Relaxed point defects in Sc2Ge2O7 (Fd-3m)

Each is one defect in a periodic cell, named by the atoms that it adds and removes. Nearby atoms may have rearranged, and its site needn't be the most stable one. Unless it was free, the lattice is the bulk crystal's, which may come from another functional.

Sc in place of one O atom (Ge16O55Sc17, charge +2, atomic moments summing to 0.9 μB), loosely relaxed in r2SCAN:
88
Lattice="0 9.6072 0 -9.6072 0 0 0 0 9.6072" pbc="T T T"
Sc -2.434 7.304 0.01
Ge -7.167 7.219 0.08
O -1.173 3.649 0.726
O -5.928 8.47 0.993
O -1.483 1.274 1.126
O -3.549 3.327 1.107
O -8.439 4.019 1.134
O -3.317 8.935 1.081
O -8.322 1.188 1.213
O -6.409 5.903 1.218
O -0.827 6.016 1.175
O -3.624 6.052 1.178
O -8.269 7.835 1.407
O -6.071 3.466 1.486
O -0.992 8.443 1.584
Ge -4.739 2.44 2.224
Sc -0.004 2.489 2.274
Sc -2.376 4.826 2.315
Ge -2.108 0.033 2.369
Ge -7.251 4.681 2.389
Ge -0.003 7.098 2.437
Sc -4.991 6.834 2.487
Sc -4.785 9.538 2.472
Sc -7.58 9.427 2.583
O -3.316 1.32 3.076
O -8.491 5.826 3.232
O -5.929 1.409 3.538
O -7.958 3.371 3.48
O -4.062 3.599 3.531
O -1.212 3.616 3.541
O -3.16 8.486 3.52
O -0.989 0.816 3.563
O -6.105 5.47 3.644
O -1.292 6.409 3.572
O -6.024 8.315 3.692
O -8.872 8.256 3.751
O -3.696 6.025 4.01
O -8.267 0.991 4.177
Sc -2.436 2.395 4.706
Ge -7.168 2.321 4.789
Ge -4.825 4.756 4.804
Sc -0.101 4.815 4.815
Ge -2.479 7.247 4.759
Sc -7.245 7.126 4.891
Ge -0.003 9.57 4.91
Sc -4.989 9.523 5.172
O -5.977 3.52 5.554
O -1.292 8.434 5.598
O -8.392 3.191 5.935
O -3.622 1.223 5.957
O -0.827 1.224 5.993
O -3.593 4.017 5.962
O -8.484 5.982 6.024
O -5.641 5.97 6.038
O -1.664 6.048 5.958
O -3.696 7.997 5.981
O -6.408 1.183 6.106
O -8.49 8.773 6.18
O -1.188 3.661 6.364
O -6.104 8.364 6.536
Ge -0.004 2.457 7.127
Sc -2.374 0.088 7.184
Sc -4.761 2.491 7.168
Sc -7.241 4.821 7.188
Ge -2.401 4.845 7.161
Sc -0.109 7.187 7.186
Ge -7.25 0.012 7.327
Ge -4.823 7.204 7.251
O -8.438 1.265 7.988
O -3.592 6.045 7.989
O -8.811 3.666 8.341
O -6.01 3.66 8.348
O -3.183 3.661 8.346
O -1.187 5.642 8.345
O -1.174 1.672 8.358
O -4.061 8.477 8.409
O -1.211 8.465 8.392
O -6.07 0.915 8.542
O -5.976 6.455 8.488
O -7.954 8.531 8.638
O -3.55 1.293 8.682
O -8.391 6.074 8.817
Sc 0.001 0.121 9.521
Sc -7.339 2.519 9.489
Ge -2.363 2.469 9.538
Sc -4.76 4.842 9.514
Ge -4.739 0.175 9.569
Ge -0.004 4.881 9.55

Sc in place of one O atom (Ge16O55Sc17, charge +4, atomic moments summing to 0.7 μB), loosely relaxed in r2SCAN:
88
Lattice="0 9.6072 0 -9.6072 0 0 0 0 9.6072" pbc="T T T"
Ge -7.2 7.206 0.059
O -1.189 3.653 0.743
O -5.907 8.601 0.972
O -1.467 1.271 1.128
O -3.579 3.287 1.125
O -8.43 4.023 1.14
O -3.392 9.001 1.059
O -8.323 1.197 1.203
O -0.806 6.011 1.18
O -3.616 6.053 1.198
O -6.414 5.957 1.253
O -8.287 7.88 1.372
O -6.057 3.471 1.503
O -1.065 8.417 1.572
Ge -2.123 0.055 2.346
Sc -9.593 2.49 2.293
Sc -2.315 4.834 2.299
Ge -4.73 2.574 2.362
Ge -7.264 4.705 2.393
Ge -0.007 7.119 2.428
Sc -4.966 6.755 2.542
Sc -4.772 9.525 2.483
Sc -7.576 9.457 2.551
O -3.392 1.344 3.003
O -8.472 5.876 3.245
O -5.906 1.429 3.402
O -7.962 3.406 3.496
O -1.198 3.616 3.548
O -3.219 8.507 3.505
O -1.065 0.829 3.591
O -3.999 3.642 3.604
O -6.081 5.439 3.643
O -1.302 6.423 3.56
O -8.888 8.292 3.716
O -5.996 8.332 3.675
O -3.709 6.043 4.049
O -8.286 1.029 4.128
Sc -2.395 2.417 4.749
Ge -7.199 2.342 4.802
Sc -0.097 4.814 4.826
Ge -2.471 7.24 4.768
Ge -4.825 4.769 4.856
Sc -7.301 7.141 4.866
Ge -0.007 9.581 4.888
Sc -4.965 9.465 5.252
O -5.959 3.487 5.544
O -1.302 8.448 5.585
O -3.615 1.202 5.952
O -0.805 1.222 5.996
O -8.391 3.201 5.954
O -3.603 4.016 6.005
O -8.478 5.988 6.022
O -1.652 6.042 5.966
O -3.707 7.962 5.969
O -6.414 1.147 6.05
O -5.676 5.957 6.051
O -8.472 8.764 6.131
O -1.195 3.645 6.364
O -6.08 8.365 6.569
Ge -0.003 2.454 7.141
Sc -2.315 0.102 7.173
Sc -4.747 2.502 7.174
Sc -7.256 4.814 7.206
Ge -2.393 4.833 7.174
Ge -4.825 7.151 7.239
Sc -0.101 7.183 7.19
Ge -7.264 0.007 7.303
O -8.429 1.261 7.984
O -3.604 6.002 7.992
O -1.188 1.656 8.354
O -3.175 3.638 8.368
O -8.825 3.655 8.353
O -6.007 3.654 8.352
O -1.196 5.644 8.363
O -4.002 8.401 8.371
O -1.2 8.459 8.392
O -6.057 0.897 8.536
O -5.965 6.459 8.517
O -7.962 8.512 8.602
O -3.577 1.273 8.719
O -8.393 6.054 8.808
Ge -4.731 0.039 9.436
Sc -9.592 0.106 9.518
Sc -7.345 2.522 9.485
Sc -4.746 4.831 9.505
Ge -2.367 2.45 9.556
Ge -0.005 4.866 9.555
Sc -2.397 7.259 9.592

Sc in place of one O atom (Ge16O55Sc17, charge -2, atomic moments summing to 0.9 μB), loosely relaxed in r2SCAN:
88
Lattice="0 9.6072 0 -9.6072 0 0 0 0 9.6072" pbc="T T T"
Ge -2.369 2.526 0.011
Sc -9.443 9.566 0.033
Ge -7.112 7.209 0.102
Sc -2.425 7.412 0.054
O -1.158 3.692 0.729
O -3.287 9.046 1.02
O -3.545 3.508 1.13
O -8.442 4.017 1.115
O -0.811 6.058 1.144
O -8.236 1.197 1.22
O -6.401 5.791 1.152
O -3.567 6.149 1.166
O -5.928 8.13 1.182
O -1.594 1.359 1.287
O -8.392 7.906 1.267
O -6.12 3.402 1.538
O -1.042 8.456 1.615
Ge -4.729 2.437 2.195
Sc -0.007 2.368 2.331
Ge -7.239 4.66 2.35
Sc -2.356 4.856 2.323
Sc -4.861 9.578 2.319
Ge -9.602 7.127 2.432
Ge -2.221 9.588 2.44
Sc -4.976 6.825 2.516
Sc -7.504 9.446 2.589
O -8.442 5.865 3.145
O -3.156 8.168 3.306
O -6.058 1.439 3.527
O -8.031 3.474 3.538
O -1.046 0.758 3.579
O -3.431 0.93 3.606
O -4.058 3.46 3.608
O -1.241 3.565 3.554
O -6.09 5.409 3.639
O -1.222 6.347 3.58
O -5.944 8.355 3.729
O -8.852 8.234 3.767
O -3.633 5.868 4.002
O -8.418 1.089 4.105
Sc -2.481 2.342 4.748
Sc -9.56 4.681 4.738
Ge -2.486 7.183 4.708
Ge -7.201 2.312 4.75
Ge -4.832 4.7 4.81
Sc -7.202 7.154 4.86
Ge -0.02 9.552 4.895
Sc -4.918 0.016 5.068
O -1.3 8.392 5.547
O -6.02 3.514 5.592
O -6.499 1.108 5.941
O -8.435 3.142 5.918
O -3.723 7.976 5.855
O -0.846 1.183 6.034
O -3.614 4.01 6.002
O -8.521 5.949 5.99
O -5.617 5.968 6.025
O -1.693 6.046 5.958
O -3.638 1.261 6.148
O -8.513 8.76 6.192
O -1.199 3.645 6.363
O -6.065 8.405 6.51
Sc -0.203 7.155 7.064
Ge -0.024 2.446 7.155
Ge -2.395 4.848 7.158
Sc -7.204 4.892 7.215
Ge -4.791 7.252 7.197
Ge -7.239 0.044 7.259
Sc -2.358 0.201 7.334
Sc -4.765 2.552 7.25
O -8.471 1.24 7.977
O -3.561 6.101 7.963
O -6.028 1.111 8.271
O -8.821 3.698 8.31
O -1.156 5.639 8.31
O -4.017 8.561 8.324
O -1.211 1.716 8.407
O -3.17 3.709 8.37
O -5.98 3.755 8.417
O -1.141 8.469 8.382
O -5.934 6.496 8.456
O -7.743 8.635 8.696
O -3.567 1.393 8.759
O -8.363 6.116 8.792
Ge -4.849 0.272 9.484
Sc -7.376 2.534 9.466
Ge -9.592 4.904 9.541
Sc -4.715 4.942 9.514

Sc in place of one Ge atom (Ge15O56Sc17, charge -1), loosely relaxed in r2SCAN:
88
Lattice="0 9.6072 0 -9.6072 0 0 0 0 9.6072" pbc="T T T"
Ge -4.804 0 0
Sc 0.001 0.001 0
Sc -7.2 2.409 0.004
Ge -2.398 2.398 -0.001
Ge 0 4.804 0
Ge -7.21 7.208 -0.001
O -1.19 3.594 0.795
O -6.012 8.415 0.796
O -8.406 1.202 1.201
O -5.605 1.203 1.205
O -1.601 1.2 1.199
O -3.621 3.18 1.161
O -8.404 4.002 1.203
O -6.427 5.985 1.158
O -3.605 6.003 1.168
O -0.798 6.013 1.191
O -8.406 8.007 1.2
O -3.593 8.811 1.189
O -5.987 3.62 1.643
O -1.2 8.406 1.601
Sc -7.201 0.004 2.408
Ge -2.398 0 2.397
Sc -9.604 2.408 2.408
Ge -4.781 2.393 2.393
Ge -7.214 4.826 2.391
Sc -2.43 4.802 2.425
Ge -9.606 7.209 2.397
Sc -4.807 7.178 2.424
O -3.62 1.161 3.178
O -8.445 5.987 3.178
O -3.863 3.536 3.535
O -6.071 5.745 3.533
O -1.189 0.797 3.593
O -5.985 1.644 3.622
O -7.964 3.621 3.62
O -1.174 3.605 3.604
O -1.158 6.428 3.621
O -8.81 8.418 3.592
O -6.003 8.434 3.604
O -3.18 8.448 3.62
O -3.533 6.073 3.856
O -8.403 1.204 4.003
Ge 0.001 0 4.803
Ge -7.214 2.394 4.827
Sc -2.43 2.427 4.801
Sc -4.801 4.807 4.805
Sc -0.003 4.804 4.803
Sc -7.181 7.18 4.802
Ge -2.391 7.215 4.778
Sc -4.803 9.606 4.802
O -1.203 8.403 5.605
O -6.074 3.539 5.746
O -6.427 1.164 5.988
O -3.604 1.17 6.001
O -0.798 1.19 6.013
O -8.448 3.18 5.985
O -8.437 6.002 6.001
O -1.646 5.985 5.984
O -3.621 7.961 5.984
O -8.415 8.81 6.011
O -3.534 3.856 6.072
O -5.75 6.076 6.069
O -1.16 3.622 6.428
O -5.983 8.451 6.428
Ge -7.209 0.001 7.209
Sc -4.805 2.424 7.18
Ge 0 2.398 7.209
Sc -7.181 4.8 7.176
Ge -2.392 4.78 7.214
Ge -4.828 7.216 7.214
Sc -0.002 7.199 7.202
Sc -2.405 9.603 7.198
O -8.408 1.2 8.006
O -3.625 5.984 7.957
O -6.014 0.797 8.418
O -1.201 1.601 8.406
O -8.811 3.595 8.416
O -6.003 3.603 8.434
O -3.181 3.622 8.447
O -1.205 5.606 8.403
O -5.987 6.428 8.445
O -8.005 8.407 8.406
O -4.001 8.403 8.403
O -1.201 8.406 8.407
O -3.596 1.192 8.809
O -8.419 6.015 8.809
Sc -4.805 4.805 9.603
Sc -2.406 7.202 9.606

Ge in place of one O atom (Ge17O55Sc16, charge +2), loosely relaxed in r2SCAN:
88
Lattice="0 9.6072 0 -9.6072 0 0 0 0 9.6072" pbc="T T T"
Sc -7.558 2.698 0.02
Ge -0.08 4.947 0.038
Ge -7.179 7.191 0.039
Sc -0.052 0.11 0.094
Ge -6.027 0.44 0.464
O -5.762 8.205 0.683
O -3.899 2.906 0.927
O -1.356 3.789 0.921
O -8.545 4.118 1.245
O -6.41 5.89 1.159
O -3.629 5.856 1.156
O -0.844 6.211 1.211
O -3.135 8.487 1.156
O -8.546 1.345 1.337
O -1.739 1.266 1.261
O -8.201 8.023 1.381
O -6.136 3.449 1.575
O -0.803 8.768 1.892
Sc -4.831 7.11 2.331
Ge -4.819 2.427 2.429
Ge -7.236 4.783 2.412
Sc -0.136 2.481 2.483
Sc -2.28 5.02 2.478
Ge -9.53 7.279 2.469
Ge -2.331 9.594 2.491
Sc -7.564 0.024 2.698
O -3.907 0.918 2.888
O -8.388 6.011 3.234
O -6.133 1.573 3.463
O -3.953 3.534 3.543
O -6.056 8.358 3.517
O -8.036 3.602 3.603
O -5.968 5.529 3.551
O -1.172 6.473 3.613
O -3.181 8.388 3.612
O -1.226 3.711 3.707
O -1.362 0.924 3.784
O -8.795 8.381 3.848
O -3.586 5.967 3.966
O -8.549 1.247 4.119
Sc -4.821 9.573 4.647
Ge -7.236 2.413 4.788
Ge -4.766 4.75 4.751
Sc -7.133 7.116 4.781
Ge -2.426 7.178 4.801
Ge -0.083 0.039 4.947
Sc -0.002 4.882 4.875
Sc -2.283 2.486 5.018
O -5.97 3.554 5.53
O -1.26 8.397 5.606
O -3.633 1.162 5.849
O -6.416 1.161 5.904
O -5.595 5.945 5.941
O -3.691 7.945 5.938
O -8.388 3.235 6.015
O -3.588 3.971 5.97
O -1.645 5.978 5.973
O -8.388 6.056 6.055
O -0.848 1.216 6.205
O -8.55 8.926 6.216
O -6.103 8.337 6.375
O -1.173 3.618 6.471
Sc -2.458 9.41 6.997
Sc -4.836 2.328 7.114
Sc -7.135 4.783 7.118
Ge -7.184 0.038 7.199
Ge -2.424 4.807 7.176
Ge -4.883 7.169 7.164
Ge -9.534 2.472 7.276
Sc -9.469 7.334 7.335
O -3.686 5.948 7.938
O -8.217 1.373 8.031
O -5.781 0.691 8.227
O -6.097 6.372 8.335
O -3.846 8.316 8.304
O -6.055 3.52 8.358
O -3.181 3.625 8.392
O -8.797 3.843 8.382
O -1.254 5.612 8.393
O -3.15 1.173 8.478
O -1.186 8.458 8.452
O -7.904 8.554 8.56
O -0.818 1.892 8.758
O -8.542 6.209 8.921
Sc -2.457 7.004 9.402
Ge -2.334 2.501 9.594
Sc -4.82 4.656 9.567
Ge -3.932 9.589 9.581

Ge in place of one O atom (Ge17O55Sc16, charge +4), loosely relaxed in r2SCAN:
88
Lattice="0 9.6072 0 -9.6072 0 0 0 0 9.6072" pbc="T T T"
Ge -2.39 2.391 0.009
O -5.992 8.459 0.667
O -1.188 3.594 0.798
O -8.388 1.22 1.181
O -1.6 1.189 1.212
O -3.6 3.198 1.208
O -8.407 4.023 1.181
O -6.386 6.01 1.212
O -3.565 5.987 1.191
O -0.787 5.977 1.197
O -8.394 7.975 1.236
O -3.705 8.894 1.288
O -6.038 3.531 1.52
O -1.203 8.366 1.566
Ge -5.09 0.251 2.149
Sc -0.003 2.463 2.372
Ge -7.218 4.793 2.383
Sc -2.302 4.815 2.381
Ge -0.017 7.155 2.393
Ge -2.267 9.573 2.434
Ge -4.774 2.681 2.496
Sc -4.773 6.942 2.488
Sc -7.636 9.516 2.494
O -3.707 1.113 3.109
O -8.364 6.026 3.205
O -5.868 8.59 3.417
O -5.993 1.734 3.544
O -1.204 0.833 3.643
O -8.007 3.597 3.586
O -1.173 3.604 3.616
O -5.958 5.525 3.567
O -1.197 6.372 3.597
O -8.905 8.372 3.637
O -3.12 8.408 3.601
O -3.89 3.646 3.678
O -8.395 1.166 4.034
O -3.618 6.028 4.038
Ge -7.203 2.414 4.808
Sc -9.58 4.803 4.796
Sc -7.246 7.192 4.814
Ge -2.371 7.198 4.81
Ge -0.018 0.007 4.854
Sc -2.31 2.462 4.921
Ge -4.786 4.815 4.853
Sc -4.773 9.518 5.066
O -5.988 3.605 5.597
O -1.197 8.411 5.637
O -6.386 1.187 5.996
O -3.564 1.209 6.021
O -0.787 1.205 6.031
O -8.401 3.2 5.999
O -3.608 4.015 6.047
O -8.381 6.035 5.972
O -5.636 6.036 5.971
O -1.594 5.998 6.01
O -3.618 7.969 5.979
O -8.365 8.802 5.982
O -1.198 3.597 6.411
O -5.957 8.441 6.481
Ge -7.218 0.016 7.214
Sc -2.302 0.021 7.194
Ge -9.601 2.414 7.199
Sc -4.778 2.471 7.188
Sc -7.184 4.833 7.176
Ge -2.386 4.8 7.208
Sc -9.58 7.211 7.205
Ge -4.787 7.154 7.193
O -8.406 1.219 7.984
O -3.608 5.961 7.992
O -1.188 1.602 8.415
O -8.824 3.615 8.394
O -6.017 3.632 8.375
O -3.175 3.588 8.419
O -1.199 5.598 8.411
O -5.989 6.41 8.401
O -3.891 8.331 8.361
O -8.007 8.422 8.411
O -1.173 8.392 8.404
O -6.038 0.879 8.478
O -3.6 1.192 8.813
O -8.401 6.009 8.808
Ge -4.774 9.51 9.329
Sc -0.002 0.028 9.545
Sc -7.359 2.514 9.494
Sc -4.778 4.819 9.535
Sc -2.312 7.089 9.547
Ge -9.601 4.81 9.595
Ge -7.203 7.199 9.594

Ge in place of one O atom (Ge17O55Sc16, charge +6), loosely relaxed in r2SCAN:
88
Lattice="0 9.6072 0 -9.6072 0 0 0 0 9.6072" pbc="T T T"
Ge -2.346 2.384 0.019
O -1.166 3.593 0.812
O -6.088 9.282 0.94
O -8.456 1.275 1.133
O -1.583 1.18 1.209
O -3.58 3.193 1.173
O -8.366 4.07 1.167
O -3.547 5.974 1.221
O -0.768 5.977 1.199
O -8.414 8.002 1.212
O -6.407 6.245 1.332
O -3.745 8.934 1.263
O -5.959 3.714 1.496
O -1.234 8.342 1.578
Ge -5.006 0.02 2.391
Sc -9.587 2.491 2.371
Ge -4.76 2.719 2.422
Ge -7.208 4.845 2.391
Sc -2.254 4.814 2.371
Ge -0.023 7.163 2.405
Sc -7.692 9.58 2.44
Ge -2.25 9.581 2.422
Sc -4.727 6.834 2.596
O -6.08 1.475 2.833
O -3.724 1.145 3.022
O -8.403 6.001 3.231
O -7.912 3.54 3.532
O -5.892 8.493 3.509
O -1.165 3.608 3.628
O -5.977 5.524 3.637
O -1.224 6.391 3.594
O -8.9 8.381 3.63
O -3.194 8.416 3.601
O -1.238 0.821 3.664
O -3.945 3.587 3.7
O -8.427 1.192 4.009
O -3.606 5.97 4.098
Ge -7.287 2.409 4.842
Sc -0.028 4.839 4.82
Sc -7.277 7.178 4.831
Ge -2.383 7.188 4.82
Ge -0.03 9.603 4.847
Sc -2.298 2.451 4.929
Ge -4.799 4.762 4.894
Sc -4.735 9.405 5.179
O -5.954 3.476 5.548
O -1.23 8.415 5.622
O -6.411 1.062 5.762
O -3.55 1.176 6.029
O -0.772 1.203 6.031
O -8.407 3.229 6.01
O -8.398 6.018 5.99
O -1.577 5.995 6.014
O -3.612 7.903 6.036
O -8.41 8.776 6.01
O -3.588 3.992 6.055
O -5.645 5.936 6.066
O -1.194 3.593 6.416
O -5.987 8.359 6.476
Ge -7.21 0.007 7.162
Sc -2.255 0.032 7.196
Ge -9.599 2.412 7.2
Sc -4.718 2.477 7.201
Sc -7.211 4.807 7.189
Ge -2.375 4.793 7.215
Ge -4.804 7.109 7.244
Sc -0.033 7.187 7.167
O -8.366 1.231 7.942
O -3.591 5.95 8.016
O -5.948 0.896 8.272
O -1.168 1.592 8.411
O -8.825 3.604 8.403
O -5.996 3.639 8.362
O -3.147 3.581 8.424
O -1.2 5.592 8.419
O -3.952 8.311 8.414
O -1.165 8.382 8.402
O -5.958 6.454 8.528
O -7.906 8.476 8.473
O -3.579 1.228 8.827
O -8.415 5.994 8.771
Ge -4.759 9.589 9.292
Sc -9.588 0.035 9.52
Sc -7.363 2.535 9.472
Sc -4.711 4.795 9.524
Ge -9.603 4.806 9.594
Sc -2.302 7.084 9.56
Ge -7.296 7.152 9.591

Ge in place of one O atom (Ge17O55Sc16, charge -2), loosely relaxed in r2SCAN:
88
Lattice="0 9.6072 0 -9.6072 0 0 0 0 9.6072" pbc="T T T"
Sc -2.365 7.077 0.005
Sc -9.541 9.539 0.076
O -1.193 3.662 0.741
O -6.142 8.444 0.716
O -3.59 8.092 0.997
O -1.376 1.267 1.126
O -8.229 1.181 1.219
O -3.514 3.263 1.156
O -8.415 4.02 1.167
O -3.615 5.773 1.23
O -6.419 5.981 1.195
O -0.794 6.02 1.189
O -8.435 7.952 1.217
O -6.057 3.552 1.499
O -1.133 8.458 1.604
Ge -4.504 0.456 1.947
Sc -2.375 4.712 2.333
Ge -2.308 0.038 2.359
Ge -4.803 2.592 2.435
Ge -7.221 4.793 2.386
Sc -4.714 7.227 2.391
Ge -0.015 7.192 2.42
Sc -9.54 2.321 2.465
Sc -7.155 9.502 2.505
O -8.441 5.97 3.183
O -1.121 0.788 3.536
O -4.014 3.782 3.509
O -6.132 1.683 3.571
O -8.033 3.588 3.582
O -1.172 3.556 3.607
O -6.076 5.529 3.631
O -1.204 6.388 3.608
O -8.819 8.361 3.646
O -3.086 8.408 3.59
O -6.049 8.259 3.746
O -3.57 1.386 3.914
O -3.658 6.069 4.034
O -8.43 1.182 4.056
Sc -4.714 0.014 4.776
Ge -7.216 2.403 4.82
Ge -4.818 4.835 4.794
Sc -0.028 4.811 4.767
Sc -7.234 7.178 4.839
Ge -2.416 7.21 4.797
Ge -0.015 9.59 4.813
Sc -2.375 2.409 4.932
O -5.992 3.602 5.595
O -1.204 8.401 5.616
O -3.659 7.979 5.935
O -6.422 1.207 6.032
O -0.797 1.217 5.979
O -8.401 3.213 5.999
O -3.601 4.031 5.975
O -8.459 5.983 6.026
O -5.638 5.986 6.023
O -1.63 6.019 5.993
O -8.442 8.824 6.036
O -3.62 1.179 6.234
O -1.166 3.658 6.42
O -6.081 8.375 6.475
Ge -7.224 0.014 7.215
Sc -4.799 2.415 7.216
Ge -0.003 2.419 7.171
Sc -7.175 4.839 7.17
Ge -2.408 4.823 7.188
Ge -4.818 7.217 7.171
Sc -0.036 7.24 7.193
Sc -2.383 0.07 7.293
O -8.421 1.23 7.986
O -3.599 6.041 7.98
O -4.023 8.511 8.214
O -1.2 1.661 8.337
O -8.822 3.616 8.39
O -6.047 3.632 8.38
O -3.198 3.639 8.374
O -1.166 5.588 8.355
O -5.99 6.416 8.407
O -8.037 8.424 8.418
O -1.177 8.401 8.45
O -6.063 0.901 8.46
O -3.521 1.248 8.747
O -8.398 6.006 8.795
Ge -4.808 9.569 9.419
Sc -7.382 2.516 9.491
Ge -2.356 2.425 9.582
Sc -4.794 4.8 9.59
Ge 0 4.833 9.588
Ge -7.217 7.189 9.604

Ge in place of one O atom (Ge17O55Sc16, charge +3, atomic moments summing to 0.8 μB), loosely relaxed in r2SCAN:
88
Lattice="0 9.6072 0 -9.6072 0 0 0 0 9.6072" pbc="T T T"
Ge -2.334 2.485 0.006
Sc -7.537 2.755 0.013
Ge -0.071 4.991 0.033
Sc -0.127 0.133 0.124
Ge -7.169 7.141 0.055
Ge -6.443 0.275 0.291
O -5.693 8.194 0.692
O -3.893 2.901 0.932
O -1.353 3.806 0.892
O -6.398 5.865 1.147
O -3.162 8.597 1.11
O -8.539 4.148 1.232
O -3.617 5.881 1.159
O -0.839 6.218 1.224
O -8.529 1.337 1.33
O -1.668 1.311 1.307
O -8.143 7.993 1.438
O -6.136 3.441 1.57
O -0.815 8.744 1.886
Ge -4.822 2.42 2.42
Ge -7.227 4.776 2.41
Sc -4.802 7.107 2.364
Ge -2.331 0.007 2.478
Sc -0.144 2.469 2.47
Sc -2.269 5.01 2.467
Ge -9.519 7.276 2.489
Sc -7.538 0.017 2.757
O -3.895 0.93 2.892
O -8.38 5.999 3.243
O -6.133 1.571 3.45
O -3.959 3.531 3.532
O -5.96 5.527 3.544
O -6.038 8.35 3.537
O -8.033 3.593 3.594
O -1.16 6.464 3.631
O -3.179 8.368 3.569
O -1.224 3.697 3.695
O -1.353 0.894 3.802
O -8.785 8.375 3.892
O -3.577 5.959 3.97
O -8.539 1.233 4.149
Sc -4.796 9.573 4.647
Ge -4.755 4.737 4.735
Ge -7.226 2.411 4.779
Sc -9.562 4.835 4.83
Sc -7.118 7.086 4.776
Ge -2.434 7.183 4.786
Ge -0.07 0.034 4.991
Sc -2.269 2.471 5.008
O -5.96 3.548 5.526
O -1.274 8.398 5.616
O -6.398 1.152 5.876
O -3.618 1.164 5.878
O -5.589 5.934 5.929
O -3.698 7.953 5.922
O -8.38 3.243 6.001
O -3.577 3.974 5.958
O -8.396 6.032 6.03
O -1.643 6.02 6.017
O -0.839 1.226 6.214
O -8.6 8.891 6.341
O -6.118 8.324 6.38
O -1.161 3.633 6.463
Sc -2.456 9.435 7.033
Ge -7.17 0.056 7.147
Sc -4.802 2.365 7.109
Sc -7.119 4.778 7.084
Ge -4.884 7.154 7.15
Ge -2.434 4.79 7.18
Sc -0.107 7.177 7.175
Ge -9.521 2.491 7.274
O -3.696 5.928 7.947
O -8.153 1.434 7.997
O -5.702 0.7 8.21
O -6.039 3.539 8.348
O -6.117 6.378 8.319
O -3.866 8.294 8.287
O -3.182 3.576 8.366
O -8.786 3.891 8.375
O -1.273 5.618 8.395
O -1.175 8.443 8.44
O -3.17 1.12 8.591
O -0.824 1.889 8.737
O -7.645 8.806 8.809
O -8.6 6.34 8.89
Sc -2.457 7.036 9.43
Ge -4.128 9.544 9.54
Sc -4.797 4.651 9.569

Ge in place of one O atom (Ge17O55Sc16, charge +1, atomic moments summing to 0.8 μB), loosely relaxed in r2SCAN:
88
Lattice="0 9.6072 0 -9.6072 0 0 0 0 9.6072" pbc="T T T"
Sc -0.064 0.159 0.074
Ge -7.127 7.214 0.058
Ge -5.938 0.517 0.745
O -5.663 8.157 0.724
O -1.289 3.805 0.865
O -3.696 3.162 1.095
O -3.628 5.926 1.13
O -0.832 6.237 1.131
O -3.028 8.538 1.104
O -8.519 4.117 1.198
O -6.4 5.89 1.167
O -1.703 1.302 1.278
O -8.529 1.362 1.302
O -8.165 7.971 1.405
O -6.131 3.497 1.533
O -0.738 8.793 1.898
Ge -4.853 2.341 2.337
Ge -7.243 4.766 2.398
Sc -2.429 4.858 2.402
Sc -4.852 7.082 2.377
Ge -9.548 7.241 2.444
Sc -0.086 2.505 2.465
Ge -2.292 9.597 2.489
Sc -7.601 0 2.699
O -3.716 1.049 3.1
O -8.425 5.966 3.226
O -6.125 1.528 3.543
O -1.214 6.426 3.549
O -8.034 3.549 3.563
O -4.066 3.516 3.552
O -6.019 5.544 3.565
O -6.063 8.359 3.553
O -3.188 8.354 3.553
O -1.274 3.669 3.659
O -1.303 0.872 3.798
O -3.627 5.939 3.944
O -8.804 8.319 3.863
O -8.532 1.213 4.147
Ge -4.814 4.74 4.75
Sc -4.845 9.595 4.68
Ge -7.235 2.397 4.803
Sc -7.178 7.121 4.779
Ge -2.437 7.152 4.751
Sc -2.425 2.419 4.863
Sc -0.081 4.875 4.853
Ge -0.066 0.001 4.962
O -6.034 3.591 5.556
O -1.246 8.343 5.608
O -3.653 1.144 5.91
O -1.696 5.908 5.892
O -5.614 5.975 5.937
O -3.678 7.935 5.904
O -6.401 1.201 5.997
O -8.427 3.22 5.991
O -3.643 3.947 5.97
O -8.428 6.046 6.037
O -0.862 1.154 6.21
O -8.487 8.909 6.214
O -1.227 3.569 6.415
O -6.051 8.404 6.439
Sc -2.437 9.416 6.99
Sc -7.169 4.799 7.11
Ge -2.437 4.779 7.143
Ge -4.863 7.172 7.149
Sc -4.812 2.354 7.175
Ge -9.585 2.457 7.233
Ge -7.161 0.068 7.274
Sc -9.409 7.354 7.356
O -3.66 5.956 7.913
O -8.296 1.349 8.027
O -8.804 3.819 8.344
O -1.223 5.615 8.325
O -6.054 6.39 8.349
O -3.831 8.33 8.266
O -5.894 0.874 8.43
O -6.053 3.588 8.352
O -3.202 3.625 8.384
O -1.159 8.466 8.435
O -3.199 1.192 8.515
O -7.896 8.541 8.573
O -0.867 1.888 8.723
O -8.471 6.184 8.891
Sc -2.423 7.009 9.385
Ge -2.338 2.522 9.602
Sc -7.524 2.686 9.567
Sc -4.846 4.729 9.583
Ge -0.054 4.955 9.605
Ge -3.976 9.548 9.568
